Relaxed structures from a DFT study of the reaction N-SiH2I* + H → N-SiHI* + H2 (hydrogen abstraction by a radical; following N-H* + SiH2I2 → N-SiH2I* + HI; the grafted Si is bonded to one NH of the surface) on β-Si3N4(0001) with 6.0 NH2 and 6.0 NH per nm²

They can include metastable forms, forms that only their symmetry keeps from distorting, and reference structures, such as a clean host or a free molecule. Many lattices were held, and may come from another functional. Learned potentials proposed many of the starting structures, and made any amorphous part.

A slab (46 H, 1 I, 69 N and 46 Si atoms), relaxed in r2SCAN+rVV10 with the first 60 atoms held:
162
Lattice="13.1581 0 0 -6.5791 11.3953 0 0 0 25" pbc="T T F"
H 10.907 0.976 6
H 6.859 1.361 6
H 1.971 1.461 6
H 4.328 4.775 6
H 0.28 5.159 6
H 8.55 5.26 6
H -2.251 8.573 6
H 6.859 8.958 6
H 1.971 9.058 6
H 4.546 1.866 6.36
H -0.657 2.727 6.36
H 9.269 3.005 6.359
H -2.033 5.664 6.36
H 5.922 6.525 6.36
H 2.689 6.803 6.359
H 4.546 9.463 6.36
H -0.657 10.323 6.36
H -3.89 10.602 6.359
N 8.772 0 7.197
Si 10.487 0.212 7.197
Si 7.731 1.379 7.197
Si 1.52 2.207 7.197
N -0.203 2.392 7.197
N 4.609 2.426 7.197
N 8.752 2.779 7.197
N 2.193 3.798 7.197
Si 3.908 4.011 7.197
Si 1.152 5.177 7.197
Si 8.099 6.006 7.197
N -1.97 6.225 7.197
N 6.376 6.191 7.197
N 2.173 6.577 7.197
N -4.386 7.597 7.197
Si -2.672 7.809 7.197
Si 7.731 8.975 7.197
Si 1.52 9.804 7.197
N -0.203 9.989 7.197
N 4.609 10.023 7.197
N -4.406 10.375 7.197
N 4.386 0 8.649
N 10.985 1.02 8.649
N 1.97 1.372 8.649
N 6.783 1.406 8.649
Si 5.059 1.591 8.649
Si -1.152 2.42 8.649
Si 9.251 3.586 8.649
N -2.193 3.799 8.649
N 4.406 4.818 8.649
N 0.203 5.205 8.649
N 8.549 5.171 8.649
Si -1.52 5.389 8.649
Si 5.427 6.218 8.649
Si 2.672 7.384 8.649
N 4.386 7.597 8.649
N -2.173 8.617 8.649
N 1.97 8.969 8.649
N 6.782 9.003 8.649
Si 5.059 9.188 8.649
Si -1.152 10.017 8.649
Si -3.908 11.183 8.649
Si 10.493 0.2 10.103
Si 7.738 1.39 10.103
Si 1.504 2.208 10.102
N -0.22 2.391 10.094
N 4.618 2.415 10.093
N 8.761 2.791 10.093
N 2.192 3.799 10.131
Si 3.914 3.999 10.101
Si 1.159 5.189 10.102
Si 8.087 6.006 10.102
N -1.961 6.212 10.094
N 6.362 6.19 10.093
N 2.183 6.59 10.094
N -4.385 7.597 10.131
Si -2.664 7.797 10.102
Si 7.739 8.987 10.101
Si 1.504 9.803 10.102
N -0.219 9.989 10.093
N 4.616 10.009 10.096
N -4.4 10.39 10.093
N 2.192 11.393 10.137
Si -1.17 10.011 11.55
N 4.381 0.004 11.638
N 10.988 1 11.558
N 1.948 1.377 11.555
N 6.796 1.423 11.556
Si 5.076 1.587 11.553
Si -1.164 2.407 11.556
Si 9.248 3.601 11.555
N -2.191 3.799 11.643
N 4.412 4.801 11.555
N 0.218 5.228 11.558
N 8.533 5.173 11.554
Si -1.504 5.386 11.556
Si 5.421 6.205 11.554
Si 2.675 7.398 11.551
N 4.391 7.597 11.646
N -2.166 8.6 11.554
N 1.945 8.966 11.562
N 6.797 9.018 11.556
Si 5.079 9.185 11.557
Si -3.916 11.201 11.554
N -0.156 2.428 12.935
N 4.56 2.448 12.936
N 8.76 2.723 12.935
N 6.425 6.219 12.936
N -2.017 6.251 12.936
N 2.204 6.513 12.944
N -0.166 10.044 12.927
N 4.556 10.051 12.935
N -4.404 10.324 12.936
Si 10.476 0.232 13.028
Si 7.72 1.37 13.023
Si 1.536 2.21 13.02
Si 3.901 4.019 13.016
Si 1.146 5.159 13.02
Si 8.121 6.006 13.018
Si -2.68 7.824 13.018
Si 7.727 8.96 13.02
Si 1.522 9.822 13.01
N 8.768 0.001 13.195
N 2.196 3.799 13.18
N -4.384 7.596 13.179
H 4.139 1.815 13.617
H 9.517 2.673 13.62
H -0.499 3.103 13.62
H -2.439 5.618 13.618
H 3.009 6.374 13.564
H 6.09 6.907 13.612
H -3.647 10.28 13.62
H -0.505 10.728 13.606
H 4.242 9.42 13.668
H 1.895 7.893 14.203
N 10.917 1.143 14.423
N 6.714 1.309 14.421
N 2.101 1.377 14.423
N 4.336 4.937 14.413
N 0.146 5.105 14.423
N 8.684 5.174 14.421
N -2.234 8.73 14.419
N 1.942 8.898 14.418
N 6.728 8.881 14.421
H 11.902 1.348 14.534
H 6.045 2.056 14.549
H 5.314 5.158 14.543
H -0.529 5.849 14.545
H -1.253 8.943 14.542
H 1.788 0.425 14.556
H 8.38 4.219 14.557
H 6.085 9.635 14.617
H 10.529 0.784 15.288
H 7.194 1.081 15.282
H 2.036 1.909 15.281
H 3.904 4.633 15.276
H 0.634 4.902 15.285
H 8.635 5.705 15.281
H -2.657 8.417 15.282
H 7.192 8.577 15.267
Si 1.894 9.322 16.048
H 1.235 10.626 16.271
H 1.264 8.261 16.864
I 4.13 9.609 17.116

A slab (46 H, 1 I, 69 N and 46 Si atoms), relaxed in r2SCAN+rVV10 with the first 60 atoms held:
162
Lattice="13.1581 0 0 -6.5791 11.3953 0 0 0 25" pbc="T T F"
H 10.907 0.976 6
H 6.859 1.361 6
H 1.971 1.461 6
H 4.328 4.775 6
H 0.28 5.159 6
H 8.55 5.26 6
H -2.251 8.573 6
H 6.859 8.958 6
H 1.971 9.058 6
H 4.546 1.866 6.36
H -0.657 2.727 6.36
H 9.269 3.005 6.359
H -2.033 5.664 6.36
H 5.922 6.525 6.36
H 2.689 6.803 6.359
H 4.546 9.463 6.36
H -0.657 10.323 6.36
H -3.89 10.602 6.359
N 8.772 0 7.197
Si 10.487 0.212 7.197
Si 7.731 1.379 7.197
Si 1.52 2.207 7.197
N -0.203 2.392 7.197
N 4.609 2.426 7.197
N 8.752 2.779 7.197
N 2.193 3.798 7.197
Si 3.908 4.011 7.197
Si 1.152 5.177 7.197
Si 8.099 6.006 7.197
N -1.97 6.225 7.197
N 6.376 6.191 7.197
N 2.173 6.577 7.197
N -4.386 7.597 7.197
Si -2.672 7.809 7.197
Si 7.731 8.975 7.197
Si 1.52 9.804 7.197
N -0.203 9.989 7.197
N 4.609 10.023 7.197
N -4.406 10.375 7.197
N 4.386 0 8.649
N 10.985 1.02 8.649
N 1.97 1.372 8.649
N 6.783 1.406 8.649
Si 5.059 1.591 8.649
Si -1.152 2.42 8.649
Si 9.251 3.586 8.649
N -2.193 3.799 8.649
N 4.406 4.818 8.649
N 0.203 5.205 8.649
N 8.549 5.171 8.649
Si -1.52 5.389 8.649
Si 5.427 6.218 8.649
Si 2.672 7.384 8.649
N 4.386 7.597 8.649
N -2.173 8.617 8.649
N 1.97 8.969 8.649
N 6.782 9.003 8.649
Si 5.059 9.188 8.649
Si -1.152 10.017 8.649
Si -3.908 11.183 8.649
Si 10.492 0.201 10.102
Si 7.738 1.391 10.103
Si 1.505 2.207 10.102
N -0.22 2.391 10.094
N 4.619 2.414 10.094
N 8.76 2.791 10.093
N 2.193 3.798 10.132
Si 3.914 3.998 10.101
Si 1.158 5.188 10.102
Si 8.086 6.007 10.102
N -1.962 6.212 10.094
N 6.361 6.191 10.093
N 2.182 6.59 10.093
N -4.386 7.597 10.131
Si -2.664 7.797 10.102
Si 7.739 8.988 10.101
Si 1.504 9.804 10.101
N -0.22 9.988 10.095
N 4.616 10.01 10.094
N -4.399 10.39 10.094
N 2.192 11.393 10.135
N 4.385 0.001 11.644
N 10.988 1.001 11.557
N 1.95 1.376 11.555
N 6.798 1.419 11.558
Si 5.078 1.586 11.556
Si -1.164 2.408 11.556
Si 9.246 3.601 11.555
N -2.193 3.798 11.645
N 4.41 4.803 11.554
N 0.215 5.223 11.556
N 8.531 5.174 11.555
Si -1.507 5.386 11.556
Si 5.419 6.206 11.555
Si 2.673 7.399 11.55
N 4.389 7.599 11.648
N -2.168 8.599 11.556
N 1.948 8.969 11.558
N 6.796 9.018 11.555
Si 5.078 9.186 11.553
Si -1.167 10.006 11.555
Si -3.913 11.199 11.556
N -0.155 2.424 12.935
N 4.562 2.452 12.934
N 8.754 2.723 12.934
N 6.423 6.219 12.936
N -2.019 6.251 12.936
N 2.194 6.51 12.938
N -0.161 10.025 12.935
N 4.561 10.056 12.933
N -4.404 10.323 12.937
Si 10.476 0.236 13.026
Si 7.718 1.369 13.03
Si 1.538 2.208 13.02
Si 3.899 4.021 13.015
Si 1.142 5.155 13.017
Si 8.118 6.005 13.019
Si -2.682 7.825 13.022
Si 7.725 8.96 13.018
Si 1.528 9.821 13.009
N 8.771 0 13.201
N 2.194 3.798 13.18
N 8.77 7.596 13.18
H 4.15 1.819 13.621
H 9.507 2.687 13.623
H -0.497 3.1 13.62
H -2.436 5.618 13.621
H 2.99 6.39 13.572
H 6.084 6.899 13.618
H 4.214 9.414 13.64
H -3.643 10.271 13.617
H -0.507 10.695 13.624
H 1.821 7.891 14.2
N 10.919 1.146 14.419
N 6.717 1.306 14.422
N 2.104 1.378 14.423
N 4.333 4.938 14.415
N 0.144 5.104 14.423
N 8.679 5.173 14.423
N -2.252 8.73 14.424
N 1.998 8.886 14.394
N 6.72 8.896 14.425
H 5.314 5.144 14.549
H -0.528 5.848 14.549
H 1.805 0.421 14.558
H 11.897 1.361 14.557
H 6.041 2.037 14.584
H 8.365 4.223 14.567
H -1.28 8.951 14.589
H 6.1 9.68 14.582
H 10.468 0.865 15.279
H 7.121 0.954 15.28
H 2.053 1.909 15.282
H 3.9 4.624 15.274
H 0.636 4.901 15.284
H 8.642 5.71 15.28
H -2.705 8.439 15.28
H 7.22 8.658 15.273
Si 2.261 9.263 16.015
H 3.214 10.38 16.188
H 2.709 8.06 16.747
I 0.238 10.022 17.262

A slab (46 H, 1 I, 69 N and 46 Si atoms), relaxed in r2SCAN+rVV10 with the first 60 atoms held:
162
Lattice="13.1581 0 0 -6.5791 11.3953 0 0 0 25" pbc="T T F"
H 10.907 0.976 6
H 6.859 1.361 6
H 1.971 1.461 6
H 4.328 4.775 6
H 0.28 5.159 6
H 8.55 5.26 6
H -2.251 8.573 6
H 6.859 8.958 6
H 1.971 9.058 6
H 4.546 1.866 6.36
H -0.657 2.727 6.36
H 9.269 3.005 6.359
H -2.033 5.664 6.36
H 5.922 6.525 6.36
H 2.689 6.803 6.359
H 4.546 9.463 6.36
H -0.657 10.323 6.36
H -3.89 10.602 6.359
N 8.772 0 7.197
Si 10.487 0.212 7.197
Si 7.731 1.379 7.197
Si 1.52 2.207 7.197
N -0.203 2.392 7.197
N 4.609 2.426 7.197
N 8.752 2.779 7.197
N 2.193 3.798 7.197
Si 3.908 4.011 7.197
Si 1.152 5.177 7.197
Si 8.099 6.006 7.197
N -1.97 6.225 7.197
N 6.376 6.191 7.197
N 2.173 6.577 7.197
N -4.386 7.597 7.197
Si -2.672 7.809 7.197
Si 7.731 8.975 7.197
Si 1.52 9.804 7.197
N -0.203 9.989 7.197
N 4.609 10.023 7.197
N -4.406 10.375 7.197
N 4.386 0 8.649
N 10.985 1.02 8.649
N 1.97 1.372 8.649
N 6.783 1.406 8.649
Si 5.059 1.591 8.649
Si -1.152 2.42 8.649
Si 9.251 3.586 8.649
N -2.193 3.799 8.649
N 4.406 4.818 8.649
N 0.203 5.205 8.649
N 8.549 5.171 8.649
Si -1.52 5.389 8.649
Si 5.427 6.218 8.649
Si 2.672 7.384 8.649
N 4.386 7.597 8.649
N -2.173 8.617 8.649
N 1.97 8.969 8.649
N 6.782 9.003 8.649
Si 5.059 9.188 8.649
Si -1.152 10.017 8.649
Si -3.908 11.183 8.649
Si 10.493 0.201 10.103
Si 7.738 1.391 10.103
Si 1.505 2.208 10.102
N -0.22 2.39 10.095
N 4.62 2.414 10.094
N 8.76 2.792 10.094
N 2.193 3.799 10.131
Si 3.914 3.999 10.102
Si 1.158 5.188 10.102
Si 8.086 6.006 10.102
N -1.962 6.212 10.093
N 6.361 6.19 10.093
N 2.182 6.59 10.093
N -4.386 7.597 10.131
Si -2.665 7.797 10.102
Si 7.74 8.987 10.101
Si 1.504 9.804 10.099
N -0.22 9.989 10.093
N 4.617 10.01 10.094
N -4.4 10.39 10.094
N 2.193 11.394 10.137
N 4.383 0.003 11.643
N 10.989 1.002 11.558
N 1.95 1.378 11.556
N 6.797 1.418 11.559
Si 5.077 1.588 11.557
Si -1.163 2.409 11.557
Si 9.246 3.601 11.556
N -2.193 3.798 11.645
N 4.412 4.802 11.554
N 0.216 5.223 11.556
N 8.532 5.174 11.555
Si -1.506 5.386 11.555
Si 5.42 6.205 11.555
Si 2.673 7.398 11.551
N 4.39 7.598 11.647
N -2.169 8.601 11.555
N 1.949 8.969 11.554
N 6.797 9.018 11.556
Si 5.08 9.185 11.552
Si -1.169 10.009 11.551
Si -3.915 11.201 11.556
N -0.155 2.427 12.937
N 4.566 2.454 12.938
N 8.755 2.722 12.936
N 6.425 6.22 12.935
N -2.02 6.252 12.934
N 2.195 6.515 12.94
N -0.161 10.031 12.928
N 4.563 10.054 12.932
N -4.406 10.324 12.938
Si 10.479 0.233 13.025
Si 7.72 1.367 13.028
Si 1.539 2.211 13.02
Si 3.901 4.024 13.019
Si 1.143 5.159 13.019
Si 8.12 6.007 13.019
Si -2.68 7.825 13.02
Si 7.725 8.961 13.02
Si 1.526 9.816 13.004
N 2.196 3.801 13.178
N -4.386 7.598 13.183
N 2.194 11.393 13.206
H 4.149 1.821 13.623
H 9.51 2.683 13.622
H -0.492 3.108 13.62
H -2.433 5.619 13.621
H 2.992 6.393 13.574
H 6.083 6.896 13.618
H 4.219 9.411 13.64
H -3.647 10.278 13.621
H -0.505 10.702 13.616
H 1.865 7.907 14.259
N 10.923 1.141 14.421
N 6.719 1.296 14.428
N 2.105 1.381 14.424
N 4.331 4.944 14.413
N 0.143 5.104 14.424
N 8.68 5.174 14.423
N -2.235 8.727 14.423
N 1.989 8.913 14.403
N 6.719 8.892 14.426
H 11.901 1.363 14.546
H -0.522 5.858 14.537
H 1.797 0.429 14.563
H 6.051 2.039 14.578
H 8.367 4.224 14.564
H 5.307 5.156 14.567
H -1.252 8.919 14.564
H 6.093 9.669 14.593
H 10.494 0.843 15.287
H 7.186 1.026 15.283
H 2.054 1.918 15.28
H 3.857 4.697 15.271
H 0.657 4.954 15.285
H 8.641 5.709 15.281
H -2.671 8.41 15.28
H 7.209 8.635 15.274
Si 2.317 9.466 15.965
H 3.712 9.937 16.17
H 1.405 10.534 16.444
I 2.043 7.561 17.509

A slab (46 H, 1 I, 69 N and 46 Si atoms), relaxed in r2SCAN+rVV10 with the first 60 atoms held:
162
Lattice="13.1581 0 0 -6.5791 11.3953 0 0 0 25" pbc="T T F"
H 10.907 0.976 6
H 6.859 1.361 6
H 1.971 1.461 6
H 4.328 4.775 6
H 0.28 5.159 6
H 8.55 5.26 6
H -2.251 8.573 6
H 6.859 8.958 6
H 1.971 9.058 6
H 4.546 1.866 6.36
H -0.657 2.727 6.36
H 9.268 3.005 6.359
H -2.033 5.664 6.36
H 5.922 6.525 6.36
H 2.69 6.803 6.359
H 4.546 9.463 6.36
H -0.657 10.323 6.36
H -3.89 10.602 6.359
N 8.772 0 7.197
Si 10.487 0.212 7.197
Si 7.731 1.378 7.197
Si 1.52 2.207 7.197
N -0.203 2.392 7.197
N 4.609 2.426 7.197
N 8.752 2.779 7.197
N 2.193 3.798 7.197
Si 3.908 4.011 7.197
Si 1.152 5.177 7.197
Si 8.099 6.006 7.197
N -1.97 6.225 7.197
N 6.376 6.19 7.197
N 2.173 6.577 7.197
N -4.386 7.597 7.197
Si -2.672 7.809 7.197
Si 7.731 8.975 7.197
Si 1.52 9.804 7.197
N -0.203 9.989 7.197
N 4.609 10.023 7.197
N -4.406 10.375 7.197
N 4.386 0 8.649
N 10.985 1.02 8.649
N 1.97 1.372 8.649
N 6.782 1.406 8.649
Si 5.059 1.591 8.649
Si -1.152 2.42 8.649
Si 9.251 3.586 8.649
N -2.193 3.798 8.649
N 4.406 4.818 8.649
N 0.203 5.205 8.649
N 8.549 5.171 8.649
Si -1.52 5.39 8.649
Si 5.427 6.218 8.649
Si 2.672 7.384 8.649
N 4.386 7.597 8.649
N -2.173 8.617 8.649
N 1.97 8.969 8.649
N 6.782 9.003 8.649
Si 5.059 9.188 8.649
Si -1.152 10.017 8.649
Si -3.908 11.183 8.649
Si 10.492 0.201 10.102
Si 7.737 1.391 10.104
Si 1.505 2.207 10.102
N -0.22 2.391 10.095
N 4.619 2.414 10.095
N 8.76 2.792 10.094
N 2.192 3.798 10.133
Si 3.914 3.998 10.101
Si 1.158 5.188 10.102
Si 8.086 6.007 10.102
N -1.962 6.212 10.094
N 6.361 6.19 10.094
N 2.182 6.59 10.094
N -4.386 7.597 10.131
Si -2.665 7.798 10.103
Si 7.739 8.987 10.101
Si 1.504 9.804 10.101
N -0.22 9.988 10.095
N 4.616 10.01 10.094
N -4.4 10.39 10.094
N 2.192 11.394 10.135
N 4.384 0.001 11.644
N 10.989 1.002 11.557
N 1.95 1.376 11.556
N 6.797 1.419 11.558
Si 5.078 1.586 11.556
Si -1.164 2.409 11.556
Si 9.246 3.601 11.555
N -2.193 3.799 11.645
N 4.41 4.803 11.554
N 0.215 5.223 11.556
N 8.531 5.174 11.555
Si -1.507 5.386 11.556
Si 5.419 6.206 11.555
Si 2.673 7.399 11.551
N 4.389 7.599 11.648
N -2.169 8.6 11.557
N 1.949 8.97 11.558
N 6.796 9.017 11.555
Si 5.078 9.186 11.553
Si -1.167 10.006 11.555
Si -3.913 11.199 11.556
N -0.155 2.425 12.935
N 4.562 2.452 12.935
N 8.754 2.724 12.934
N 6.423 6.219 12.937
N -2.018 6.252 12.937
N 2.194 6.511 12.939
N -0.161 10.025 12.936
N 4.561 10.056 12.932
N -4.405 10.322 12.938
Si 10.476 0.236 13.025
Si 7.718 1.369 13.03
Si 1.538 2.208 13.02
Si 3.899 4.021 13.016
Si 1.142 5.156 13.018
Si 8.118 6.006 13.02
Si -2.681 7.825 13.023
Si 7.725 8.959 13.018
Si 1.528 9.821 13.008
N 8.771 0 13.2
N 2.194 3.798 13.18
N 8.77 7.596 13.181
H 4.149 1.819 13.621
H 9.506 2.688 13.624
H -0.497 3.101 13.619
H -2.434 5.619 13.622
H 2.99 6.391 13.573
H 6.083 6.898 13.619
H 4.213 9.414 13.639
H -3.643 10.269 13.616
H -0.507 10.695 13.625
H 1.823 7.894 14.206
N 10.92 1.146 14.418
N 6.717 1.305 14.423
N 2.103 1.377 14.423
N 4.334 4.938 14.416
N 0.145 5.104 14.424
N 8.678 5.173 14.424
N -2.252 8.731 14.424
N 1.998 8.89 14.397
N 6.719 8.896 14.426
H 1.806 0.42 14.553
H 11.898 1.361 14.555
H 6.04 2.035 14.583
H 8.363 4.223 14.569
H 5.315 5.142 14.55
H -0.526 5.849 14.552
H -1.279 8.95 14.59
H 6.101 9.681 14.582
H 10.47 0.865 15.279
H 7.123 0.957 15.281
H 2.048 1.906 15.283
H 3.901 4.624 15.275
H 0.637 4.897 15.284
H 8.644 5.711 15.28
H -2.705 8.442 15.281
H 7.219 8.657 15.273
Si 2.255 9.28 16.015
H 3.184 10.418 16.181
H 2.736 8.093 16.753
I 0.216 10.004 17.259

A slab (47 H, 1 I, 69 N and 46 Si atoms, net moment 1 μB), relaxed in r2SCAN+rVV10 with the first 60 atoms held:
163
Lattice="13.1581 0 0 -6.5791 11.3953 0 0 0 25" pbc="T T F"
H 10.907 0.976 6
H 6.859 1.361 6
H 1.971 1.461 6
H 4.328 4.775 6
H 0.28 5.159 6
H 8.55 5.26 6
H -2.251 8.573 6
H 6.859 8.958 6
H 1.971 9.058 6
H 4.546 1.866 6.36
H -0.657 2.727 6.36
H 9.268 3.005 6.359
H -2.033 5.664 6.36
H 5.922 6.525 6.36
H 2.69 6.803 6.359
H 4.546 9.463 6.36
H -0.657 10.323 6.36
H -3.89 10.602 6.359
N 8.772 0 7.197
Si 10.487 0.212 7.197
Si 7.731 1.378 7.197
Si 1.52 2.207 7.197
N -0.203 2.392 7.197
N 4.609 2.426 7.197
N 8.752 2.779 7.197
N 2.193 3.798 7.197
Si 3.908 4.011 7.197
Si 1.152 5.177 7.197
Si 8.099 6.006 7.197
N -1.97 6.225 7.197
N 6.376 6.19 7.197
N 2.173 6.577 7.197
N -4.386 7.597 7.197
Si -2.672 7.809 7.197
Si 7.731 8.975 7.197
Si 1.52 9.804 7.197
N -0.203 9.989 7.197
N 4.609 10.023 7.197
N -4.406 10.375 7.197
N 4.386 0 8.649
N 10.985 1.02 8.649
N 1.97 1.372 8.649
N 6.782 1.406 8.649
Si 5.059 1.591 8.649
Si -1.152 2.42 8.649
Si 9.251 3.586 8.649
N -2.193 3.798 8.649
N 4.406 4.818 8.649
N 0.203 5.205 8.649
N 8.549 5.171 8.649
Si -1.52 5.39 8.649
Si 5.427 6.218 8.649
Si 2.672 7.384 8.649
N 4.386 7.597 8.649
N -2.173 8.617 8.649
N 1.97 8.969 8.649
N 6.782 9.003 8.649
Si 5.059 9.188 8.649
Si -1.152 10.017 8.649
Si -3.908 11.183 8.649
Si 10.492 0.201 10.102
Si 7.737 1.391 10.104
Si 1.505 2.208 10.102
N -0.22 2.391 10.095
N 4.619 2.414 10.095
N 8.76 2.791 10.093
N 2.192 3.799 10.133
Si 3.914 3.998 10.101
Si 1.158 5.188 10.102
Si 8.086 6.007 10.102
N -1.962 6.212 10.094
N 6.361 6.19 10.094
N 2.182 6.59 10.094
N -4.386 7.598 10.131
Si -2.665 7.798 10.103
Si 7.739 8.988 10.101
Si 1.504 9.804 10.101
N -0.22 9.988 10.095
N 4.616 10.01 10.095
N -4.4 10.39 10.094
N 2.192 11.394 10.135
N 4.384 0.001 11.644
N 10.989 1.002 11.557
N 1.95 1.377 11.556
N 6.797 1.419 11.558
Si 5.078 1.586 11.556
Si -1.164 2.408 11.556
Si 9.246 3.601 11.555
N -2.193 3.799 11.646
N 4.409 4.804 11.554
N 0.215 5.223 11.557
N 8.531 5.174 11.555
Si -1.507 5.386 11.556
Si 5.419 6.206 11.555
Si 2.673 7.399 11.551
N 4.389 7.599 11.65
N -2.169 8.6 11.557
N 1.949 8.97 11.558
N 6.795 9.017 11.555
Si 5.078 9.186 11.553
Si -1.168 10.006 11.555
Si -3.914 11.2 11.556
N -0.155 2.425 12.935
N 4.561 2.452 12.934
N 8.754 2.724 12.934
N 6.423 6.218 12.936
N -2.018 6.252 12.937
N 2.193 6.512 12.94
N -0.161 10.025 12.936
N 4.561 10.056 12.932
N -4.406 10.323 12.938
Si 10.476 0.236 13.025
Si 7.718 1.37 13.03
Si 1.538 2.208 13.02
Si 3.899 4.021 13.015
Si 1.142 5.155 13.018
Si 8.118 6.006 13.02
Si -2.681 7.825 13.023
Si 7.725 8.96 13.018
Si 1.528 9.822 13.007
N 8.771 0.001 13.201
N 2.194 3.799 13.182
N 8.771 7.596 13.181
H 4.149 1.819 13.621
H 9.506 2.688 13.623
H -0.497 3.101 13.619
H -2.435 5.618 13.621
H 2.987 6.392 13.576
H 6.083 6.897 13.619
H 4.213 9.414 13.639
H -3.644 10.271 13.617
H -0.507 10.696 13.624
H 1.818 7.896 14.212
N 10.92 1.147 14.418
N 6.717 1.305 14.422
N 2.103 1.379 14.424
N 4.338 4.933 14.417
N 0.14 5.1 14.422
N 8.678 5.173 14.424
N -2.25 8.731 14.424
N 1.994 8.892 14.398
N 6.719 8.896 14.426
H 1.805 0.423 14.56
H 11.898 1.363 14.555
H 6.04 2.037 14.581
H 8.364 4.223 14.568
H 5.318 5.14 14.553
H -0.529 5.848 14.551
H -1.276 8.949 14.587
H 6.1 9.68 14.582
H 10.468 0.871 15.278
H 7.125 0.962 15.281
H 2.055 1.912 15.282
H 3.9 4.624 15.275
H 0.631 4.891 15.282
H 8.643 5.711 15.28
H -2.701 8.44 15.281
H 7.221 8.659 15.273
Si 2.259 9.287 16.013
H 2.28 6.232 16.179
H 3.204 10.412 16.179
H 2.729 8.082 16.744
I 0.237 10.017 17.271

A slab (47 H, 1 I, 69 N and 46 Si atoms, net moment 1 μB), relaxed in r2SCAN+rVV10 with the first 60 atoms held:
163
Lattice="13.1581 0 0 -6.5791 11.3953 0 0 0 25" pbc="T T F"
H 10.907 0.976 6
H 6.859 1.361 6
H 1.971 1.461 6
H 4.328 4.775 6
H 0.28 5.159 6
H 8.55 5.26 6
H -2.251 8.573 6
H 6.859 8.958 6
H 1.971 9.058 6
H 4.546 1.866 6.36
H -0.657 2.727 6.36
H 9.268 3.005 6.359
H -2.033 5.664 6.36
H 5.922 6.525 6.36
H 2.69 6.803 6.359
H 4.546 9.463 6.36
H -0.657 10.323 6.36
H -3.89 10.602 6.359
N 8.772 0 7.197
Si 10.487 0.212 7.197
Si 7.731 1.378 7.197
Si 1.52 2.207 7.197
N -0.203 2.392 7.197
N 4.609 2.426 7.197
N 8.752 2.779 7.197
N 2.193 3.798 7.197
Si 3.908 4.011 7.197
Si 1.152 5.177 7.197
Si 8.099 6.006 7.197
N -1.97 6.225 7.197
N 6.376 6.19 7.197
N 2.173 6.577 7.197
N -4.386 7.597 7.197
Si -2.672 7.809 7.197
Si 7.731 8.975 7.197
Si 1.52 9.804 7.197
N -0.203 9.989 7.197
N 4.609 10.023 7.197
N -4.406 10.375 7.197
N 4.386 0 8.649
N 10.985 1.02 8.649
N 1.97 1.372 8.649
N 6.782 1.406 8.649
Si 5.059 1.591 8.649
Si -1.152 2.42 8.649
Si 9.251 3.586 8.649
N -2.193 3.798 8.649
N 4.406 4.818 8.649
N 0.203 5.205 8.649
N 8.549 5.171 8.649
Si -1.52 5.39 8.649
Si 5.427 6.218 8.649
Si 2.672 7.384 8.649
N 4.386 7.597 8.649
N -2.173 8.617 8.649
N 1.97 8.969 8.649
N 6.782 9.003 8.649
Si 5.059 9.188 8.649
Si -1.152 10.017 8.649
Si -3.908 11.183 8.649
Si 10.492 0.201 10.103
Si 7.738 1.391 10.103
Si 1.504 2.207 10.103
N -0.22 2.391 10.096
N 4.618 2.414 10.094
N 8.76 2.792 10.094
N 2.192 3.798 10.131
Si 3.913 3.998 10.102
Si 1.158 5.188 10.103
Si 8.087 6.007 10.102
N -1.961 6.212 10.094
N 6.361 6.189 10.093
N 2.182 6.589 10.094
N -4.385 7.597 10.13
Si -2.664 7.797 10.102
Si 7.74 8.987 10.101
Si 1.504 9.803 10.1
N -0.22 9.988 10.094
N 4.616 10.01 10.095
N -4.4 10.391 10.094
N 2.192 11.393 10.134
N 4.383 0.003 11.642
N 10.989 1.001 11.558
N 1.948 1.377 11.557
N 6.795 1.421 11.556
Si 5.076 1.588 11.556
Si -1.164 2.408 11.559
Si 9.246 3.603 11.556
N -2.193 3.799 11.646
N 4.41 4.801 11.555
N 0.217 5.224 11.558
N 8.532 5.175 11.555
Si -1.505 5.387 11.557
Si 5.421 6.203 11.555
Si 2.674 7.397 11.551
N 4.391 7.597 11.647
N -2.169 8.6 11.555
N 1.949 8.968 11.558
N 6.797 9.017 11.555
Si 5.08 9.184 11.552
Si -1.17 10.007 11.552
Si -3.915 11.201 11.556
N -0.159 2.421 12.941
N 4.566 2.452 12.939
N 8.751 2.726 12.936
N 6.425 6.218 12.936
N -2.016 6.254 12.935
N 2.199 6.514 12.944
N -0.163 10.03 12.93
N 4.562 10.053 12.93
N -4.404 10.322 12.938
Si 10.476 0.231 13.023
Si 7.718 1.369 13.024
Si 1.536 2.209 13.022
Si 3.899 4.02 13.018
Si 1.142 5.159 13.022
Si 8.121 6.007 13.02
Si -2.68 7.826 13.022
Si 7.727 8.96 13.018
Si 1.526 9.826 13.002
N 8.77 0.003 13.182
N 2.194 3.799 13.179
N -4.386 7.597 13.18
H 4.15 1.819 13.624
H 9.503 2.691 13.626
H -0.5 3.097 13.627
H -2.419 5.621 13.628
H 3.003 6.376 13.566
H 6.084 6.896 13.619
H -3.642 10.271 13.617
H -0.511 10.694 13.623
H 4.239 9.414 13.652
H 1.891 7.901 14.201
N 10.909 1.119 14.434
N 6.724 1.29 14.428
N 2.103 1.377 14.423
N 4.33 4.942 14.413
N 0.147 5.106 14.429
N 8.68 5.176 14.425
N -2.242 8.731 14.424
N 1.972 8.907 14.41
N 6.723 8.894 14.426
H 1.807 0.419 14.551
H 11.884 1.336 14.59
H 6.057 2.031 14.592
H 8.363 4.228 14.573
H 5.309 5.152 14.554
H -0.504 5.868 14.566
H -1.259 8.909 14.582
H 6.108 9.68 14.594
H 10.439 0.842 15.285
H 7.192 1.002 15.277
H 2.045 1.904 15.285
H 3.878 4.662 15.273
H 0.651 4.912 15.285
H 8.653 5.715 15.28
H -2.683 8.417 15.28
H 7.218 8.64 15.272
Si 2.145 9.324 16.038
H 1.947 10.797 16.208
H 2.218 5.07 17.211
H 2.397 4.347 17.264
I 0.425 8.199 17.46
